Relaxed surfaces of Y2Ti3O9 (Pnma)

Miller indices refer to the conventional cell with roughly a = 16.6 Å, b = 7.7 Å, c = 5.3 Å. A slab's termination, or an adsorbate's site, needn't be the most stable one. Unless it was free, the lattice is the bulk crystal's, which may come from another functional.

A (010) slab (72 O, 24 Ti and 16 Y atoms), relaxed in r2SCAN:
112
Lattice="5.2654 0 0 0 16.3777 0 0 0 30.5263" pbc="T T F"
O 2.204 2.47 7.574
O 0.228 5.267 7.568
O 0.508 16.166 7.587
Y 2.585 0.338 7.772
Y 0.179 3.147 7.947
O 4.203 1.515 8.932
O 3.743 9.847 9.07
O 3.549 15.245 9.13
Ti 5.24 5.744 9.227
O 4.106 7.177 9.309
O 4.238 12.531 9.331
Ti 0.016 16.194 9.341
O 3.874 4.23 9.351
Ti 2.748 2.774 9.526
O 1.646 0.963 9.698
O 1.255 3.928 9.707
Ti 2.761 8.456 9.72
Ti 5.191 10.807 9.715
Ti 2.743 13.42 9.694
O 1.042 9.306 9.775
O 1.443 12.149 9.806
O 1.486 6.716 9.962
O 1.081 14.768 10.011
Y 2.533 5.198 11.27
O 4.752 0.058 11.408
O 2.991 2.739 11.411
O 3.166 13.792 11.441
Y 2.52 16.095 11.387
O 4.721 5.708 11.479
Y 0.12 7.942 11.454
O 3.154 8.438 11.472
O 4.887 10.941 11.477
Y 0.115 13.293 11.46
O 1.596 6.645 12.788
O 1.104 14.81 12.827
O 1.235 3.991 13.005
O 1.622 1.02 13.072
O 1.408 12.15 13.097
Ti 5.213 0.018 13.207
Ti 2.602 2.739 13.201
O 1 9.216 13.158
Ti 5.217 5.451 13.293
Ti 0.032 10.909 13.399
Ti 2.629 8.14 13.495
Ti 2.618 13.664 13.528
O 3.869 4.198 13.608
O 4.321 7.185 13.619
O 3.6 15.337 13.572
O 4.039 12.4 13.651
O 4.16 1.544 13.814
O 3.747 9.749 13.93
Y 2.676 0.276 15.214
O 2.079 2.542 15.228
Y 5.157 3.036 15.213
O 0.376 5.388 15.234
O 0.455 16.217 15.25
O 2.178 8.028 15.277
Y 5.222 8.465 15.312
O 0.554 10.731 15.298
Y 2.741 11.225 15.313
O 2.257 13.576 15.293
O 4.151 1.56 16.596
O 3.738 9.733 16.712
O 3.859 4.211 16.876
O 4.029 12.387 16.918
O 3.577 15.373 16.907
Ti 0.015 5.475 16.998
O 4.298 7.148 16.955
Ti 0.004 16.329 17.031
Ti 2.6 2.72 17.128
Ti 2.682 13.64 17.234
Ti 2.685 8.207 17.319
Ti 0.03 10.928 17.325
O 1.633 1.027 17.368
O 1.225 3.961 17.429
O 1.01 9.209 17.454
O 1.398 12.18 17.521
O 1.529 6.622 17.699
O 1.036 14.834 17.738
O 3.011 2.752 19.05
O 3.177 13.897 19.047
O 4.745 0.249 19.054
Y 2.518 5.104 19.066
O 4.733 5.603 19.085
Y 0.113 7.906 19.139
O 3.146 8.247 19.118
O 4.907 10.928 19.115
Y 2.513 16.131 19.072
Y 0.1 13.387 19.256
O 1.552 6.579 20.516
O 1.147 14.905 20.564
O 1.189 3.96 20.72
Ti 5.137 0.267 20.806
O 1.591 1.118 20.752
Ti 2.707 2.618 20.811
Ti 5.155 5.232 20.832
O 0.987 9.152 20.828
O 1.377 12.117 20.819
Ti 5.15 10.963 21.001
O 3.661 4.342 21.196
Ti 2.617 8.005 21.185
O 4.024 12.419 21.175
O 3.792 15.366 21.217
Ti 2.658 13.933 21.299
O 4.349 7.057 21.396
O 4.155 1.658 21.457
O 3.695 9.704 21.595
Y 2.454 11.335 22.58
Y 0.048 8.527 22.754
O 2.125 7.977 22.939
O 0.429 10.659 22.952
O 2.405 13.456 22.958

A (010) slab (72 O, 24 Ti and 16 Y atoms), relaxed in r2SCAN with the first 44 atoms held:
112
Lattice="5.2654 0 0 0 16.3777 0 0 0 29.1285" pbc="T T F"
O 3.831 4.226 11.703
O 4.286 7.173 11.729
O 4.067 12.415 11.703
O 3.612 15.362 11.729
Ti 5.241 5.466 11.905
Ti 2.657 13.655 11.905
Ti 0 0 11.962
Ti 2.608 2.722 12.019
Ti 2.633 8.189 11.962
Ti 0.024 10.911 12.019
O 1.653 1.015 12.195
O 1.199 3.963 12.221
O 0.98 9.204 12.195
O 1.434 12.152 12.221
O 1.537 6.621 12.468
O 1.096 14.81 12.468
O 4.807 0.13 13.865
O 2.961 2.784 13.865
Y 2.545 5.137 13.865
O 4.72 5.658 13.865
Y 0.052 7.916 13.865
O 3.091 8.319 13.865
O 4.937 10.973 13.865
Y 0.088 13.326 13.865
O 3.178 13.847 13.865
Y 2.581 16.105 13.865
O 1.537 6.621 15.263
O 1.096 14.81 15.263
O 1.653 1.015 15.535
O 1.199 3.963 15.51
O 0.98 9.204 15.535
O 1.434 12.152 15.51
Ti 2.608 2.722 15.712
Ti 0.024 10.911 15.712
Ti 0 0 15.769
Ti 5.241 5.466 15.825
Ti 2.633 8.189 15.769
Ti 2.657 13.655 15.825
O 3.831 4.226 16.028
O 4.286 7.173 16.002
O 4.067 12.415 16.028
O 3.612 15.362 16.002
O 4.17 1.568 16.274
O 3.728 9.757 16.274
O 1.439 6.618 7.673
O 1.194 14.807 7.673
O 1.591 1.101 7.949
O 1.082 3.853 7.922
O 1.041 9.29 7.949
O 1.551 12.042 7.922
Ti 2.512 2.854 8.224
Ti 0.03 5.602 8.25
Ti 0.121 11.043 8.224
Ti 2.603 13.791 8.25
O 3.853 4.136 8.326
Ti 2.436 8.091 8.274
O 4.045 12.325 8.326
Ti 0.197 16.28 8.274
O 4.13 7.045 8.359
O 3.769 15.234 8.359
O 4.184 1.471 8.594
O 3.714 9.659 8.594
Y 2.799 0.267 9.94
Y 5.139 3.034 9.907
Y 5.099 8.456 9.94
Y 2.759 11.223 9.907
O 2.131 2.581 10.049
O 0.338 5.427 10.038
O 0.501 10.77 10.049
O 2.295 13.616 10.038
O 2.084 7.996 10.067
O 0.549 16.185 10.067
O 4.19 1.544 11.4
O 3.708 9.733 11.4
Y 2.673 0.285 17.646
Y 5.225 8.474 17.646
O 2.095 2.52 17.653
Y 5.207 3.046 17.654
O 0.325 5.407 17.671
O 2.177 8.066 17.67
O 0.537 10.709 17.653
Y 2.692 11.235 17.654
O 2.308 13.596 17.671
O 0.456 16.255 17.67
O 4.197 1.603 19.129
O 3.701 9.792 19.129
O 4.307 7.2 19.348
O 3.591 15.389 19.348
O 3.791 4.313 19.399
O 4.107 12.502 19.399
Ti 0.087 5.432 19.518
Ti 2.546 13.621 19.518
Ti 5.25 0.023 19.625
Ti 2.648 8.212 19.625
Ti 2.634 2.666 19.737
Ti 5.264 10.855 19.737
O 1.687 0.979 19.821
O 1.153 3.931 19.757
O 0.946 9.167 19.821
O 1.48 12.12 19.757
O 1.545 6.591 20.089
O 1.087 14.78 20.089
Y 2.801 5.119 21.211
Y 5.097 13.308 21.211
Y 5.183 7.887 21.324
Y 2.715 16.076 21.324
O 2.834 2.912 21.481
O 4.832 5.746 21.549
O 3.063 8.168 21.453
O 5.064 11.101 21.481
O 3.066 13.935 21.549
O 4.835 16.357 21.453

A (110) slab (72 O, 24 Ti and 16 Y atoms), relaxed in r2SCAN with the first 50 atoms held:
112
Lattice="5.2654 0 0 0 18.0607 0 0 0 30.2123" pbc="T T F"
Y 2.72 12.6 12.094
O 2.961 3.327 12.207
O 4.286 8.208 12.294
O 0.545 12.128 12.313
Ti 2.657 15.568 12.75
O 1.096 16.852 12.774
Ti 5.241 6.586 12.853
O 4.067 14.358 13.09
O 1.199 5.089 13.201
O 4.807 0.921 13.325
Y 5.214 10.08 13.265
O 2.175 9.714 13.435
Y 2.581 0.555 13.495
O 3.831 5.546 13.56
O 1.434 14.338 13.67
Ti 2.608 4.049 13.907
O 3.728 11.844 13.987
Ti 0.024 13.128 14.01
O 3.178 16.568 14.447
O 1.653 2.427 14.467
O 0.328 7.308 14.554
Y 0.088 16.095 14.667
O 4.17 3.24 14.904
O 0.98 11.654 14.89
Ti 0 1.605 15.106
Ti 2.633 10.635 15.106
O 4.286 9.616 15.323
O 1.096 18.03 15.309
Y 5.178 5.175 15.546
O 3.612 0.782 15.746
O 4.937 13.962 15.659
O 2.087 4.702 15.765
Ti 5.241 8.142 16.202
O 1.537 9.426 16.226
Ti 2.657 17.221 16.305
O 3.831 6.932 16.542
Y 2.684 2.654 16.717
O 1.434 15.724 16.653
O 3.091 11.555 16.777
O 0.458 2.289 16.887
Y 0.052 11.19 16.947
O 4.067 16.181 17.011
O 1.199 6.912 17.122
O 4.17 4.418 17.439
Ti 0.024 14.684 17.359
Ti 2.608 5.702 17.462
O 4.72 9.142 17.899
O 0.98 13.062 17.918
O 2.305 17.943 18.006
Y 2.545 8.669 18.119
O 5.162 17.608 7.508
O 0.158 3.55 7.807
O 1.295 14.776 8.267
Y 0.193 1.518 8.473
Ti 0.075 16.139 8.488
O 2.288 1.353 8.904
O 3.657 15.626 8.943
O 1.146 6.053 9.216
Ti 0.08 4.547 9.258
Ti 2.56 14.053 9.434
O 3.541 3.932 9.676
O 3.23 8.421 9.886
O 1.523 12.473 9.851
Y 2.767 17.511 9.918
O 4.042 12.928 10.03
O 0.595 17.056 10.003
Y 0.097 7.837 10.086
O 1.067 3.463 10.341
O 4.306 1.155 10.451
Ti 2.713 2.519 10.463
Ti 0.078 11.643 10.556
O 0.904 9.894 10.777
O 4.623 5.961 11.039
O 2.245 14.728 11.084
Y 2.5 5.451 11.156
O 1.705 0.954 11.462
Ti 2.718 9.021 11.477
O 3.733 10.719 11.451
Ti 0.059 0.086 11.721
O 1.531 7.416 11.793
O 3.651 17.011 11.883
O 1.684 4.301 18.393
O 3.685 13.83 18.392
Ti 2.607 12.263 18.524
Ti 5.219 3.257 18.648
O 3.587 2.209 18.763
O 1.529 10.585 18.781
Y 2.672 15.923 18.993
O 3.052 6.617 19.091
O 0.541 15.274 19.178
O 4.322 11.352 19.336
Ti 5.172 9.646 19.647
Ti 2.595 0.772 19.718
O 1.071 2.011 19.695
O 1.235 8.319 20.083
O 4.092 17.721 20.066
Y 5.168 13.352 20.242
O 4.806 4.013 20.253
O 2.085 12.872 20.349
Y 2.651 3.857 20.419
O 3.874 8.766 20.55
O 1.485 17.467 20.524
Ti 2.64 7.274 20.718
O 3.695 15.144 20.872
Ti 0.1 16.339 21.206
Y 5.099 1.171 21.35
O 3.051 1.856 21.351
O 2.44 5.797 21.608
Ti 2.671 13.91 21.768
O 0.953 14.791 21.897
O 3.985 12.898 22.238
O 5.074 17.409 22.535

A (301) slab (108 O, 36 Ti and 24 Y atoms), relaxed in r2SCAN:
168
Lattice="7.6131 0 0 0 22.7542 0 0 0 26.705" pbc="T T F"
O 0.195 0.006 7.648
O 3.611 0.006 7.648
O 0.386 7.183 7.581
O 3.421 7.183 7.581
O 0.534 14.876 7.66
O 3.272 14.876 7.66
Y 1.903 13.086 7.89
Y 1.903 1.24 8.028
Y 1.903 5.635 8.029
Y 1.903 16.475 8.282
O 1.903 3.455 8.472
O 3.962 12.746 8.913
O 7.458 12.746 8.913
O 1.903 18.609 8.998
O 1.903 11.16 9.066
Ti 0.01 7.35 9.249
Ti 3.796 7.35 9.249
O 3.839 5.257 9.3
O 7.581 5.257 9.3
O 5.71 15.029 9.302
O 4.123 20.361 9.298
O 7.297 20.361 9.298
Ti 3.901 22.276 9.296
Ti 7.519 22.276 9.296
O 5.71 7.412 9.42
Ti 3.952 14.597 9.388
Ti 7.467 14.597 9.388
O 0.118 16.71 9.592
O 3.688 16.71 9.592
O 5.71 22.502 9.639
Ti 3.83 3.413 9.679
O 5.71 3.372 9.714
Ti 7.59 3.413 9.679
O 0.458 1.597 9.767
O 3.349 1.597 9.767
O 1.903 7.162 9.801
Ti 3.814 11.094 9.774
Ti 7.606 11.094 9.774
O 1.903 14.316 9.763
Ti 0.088 18.62 9.759
Ti 3.719 18.62 9.759
O 1.903 22.183 9.775
O 0.133 9.193 9.915
O 3.674 9.193 9.915
O 5.71 10.843 10.011
O 5.71 18.395 10.155
Y 5.71 5.43 11.037
Y 5.71 16.381 11.211
Y 5.71 20.57 11.156
Y 5.71 8.849 11.265
O 0.349 3.652 11.415
O 3.457 3.652 11.415
Y 1.903 9.06 11.441
O 4.013 14.631 11.371
O 7.406 14.631 11.371
O 4.246 6.983 11.512
O 7.174 6.983 11.512
O 0.552 11.407 11.454
O 3.255 11.407 11.454
O 0.431 19.04 11.476
O 3.375 19.04 11.476
Y 1.903 1.713 11.621
Y 1.903 20.852 11.625
O 3.941 21.909 11.55
O 7.479 21.909 11.55
Y 1.903 13.285 11.736
O 4.004 9.23 12.791
O 7.415 9.23 12.791
O 5.71 4.076 12.973
O 1.903 7.486 12.955
O 4.324 16.828 12.996
O 7.095 16.828 12.996
O 5.71 19.167 12.979
O 1.903 22.726 12.967
O 1.903 15.123 13.082
O 4.07 1.621 13.169
O 7.35 1.621 13.169
O 5.71 11.365 13.239
Ti 0.007 3.542 13.323
Ti 3.8 3.542 13.323
Ti 0.045 14.934 13.339
Ti 3.762 14.934 13.339
Ti 0 7.311 13.352
Ti 3.807 7.311 13.352
Ti 3.813 11.079 13.382
Ti 7.606 11.079 13.382
Ti 0 18.688 13.352
Ti 3.807 18.688 13.352
Ti 3.851 22.441 13.366
Ti 7.568 22.441 13.366
O 1.903 3.257 13.466
O 0.263 13.001 13.536
O 3.543 13.001 13.536
O 5.71 22.253 13.623
O 5.71 7.135 13.75
O 1.903 10.545 13.732
O 5.71 14.65 13.738
O 1.903 18.208 13.726
O 0.518 20.548 13.709
O 3.289 20.548 13.709
O 0.198 5.391 13.914
O 3.609 5.391 13.914
Y 5.71 1.337 14.969
Y 5.71 12.908 15.084
Y 5.71 16.524 15.08
O 0.439 7.638 15.193
O 3.367 7.638 15.193
O 0.134 15.467 15.155
O 3.672 15.467 15.155
O 4.238 18.335 15.229
O 7.182 18.335 15.229
O 4.358 3.214 15.251
O 7.062 3.214 15.251
Y 5.71 5.562 15.264
O 4.156 10.97 15.29
O 7.264 10.97 15.29
O 0.207 22.744 15.334
O 3.6 22.744 15.334
Y 1.903 5.772 15.44
Y 1.903 16.805 15.549
Y 1.903 20.994 15.494
Y 1.903 9.191 15.668
O 1.903 18.981 16.55
O 1.903 3.778 16.694
O 3.939 5.428 16.79
O 7.481 5.428 16.79
O 5.71 0.305 16.942
Ti 0.008 3.527 16.931
Ti 3.799 3.527 16.931
O 5.71 7.459 16.904
O 4.264 13.025 16.938
O 7.155 13.025 16.938
O 5.71 15.192 16.93
Ti 3.894 18.755 16.946
Ti 7.525 18.755 16.946
Ti 0.024 11.208 17.026
O 1.903 11.249 16.991
Ti 3.783 11.208 17.026
O 1.903 14.873 17.066
O 3.925 20.665 17.113
O 7.495 20.665 17.113
Ti 0.146 0.024 17.317
Ti 3.661 0.024 17.317
O 1.903 7.21 17.285
O 0.032 9.364 17.405
O 3.775 9.364 17.405
Ti 0.094 15.099 17.409
Ti 3.712 15.099 17.409
O 0.316 17.015 17.407
O 3.49 17.015 17.407
O 1.903 22.347 17.403
Ti 3.817 7.272 17.456
Ti 7.603 7.272 17.456
O 5.71 3.461 17.639
O 5.71 18.766 17.707
O 0.155 1.876 17.792
O 3.651 1.876 17.792
O 5.71 11.166 18.233
Y 5.71 20.9 18.423
Y 5.71 8.986 18.676
Y 5.71 13.381 18.677
Y 5.71 1.535 18.815
O 4.341 22.499 19.045
O 7.079 22.499 19.045
O 4.193 7.438 19.124
O 7.227 7.438 19.124
O 4.002 14.615 19.057
O 7.418 14.615 19.057
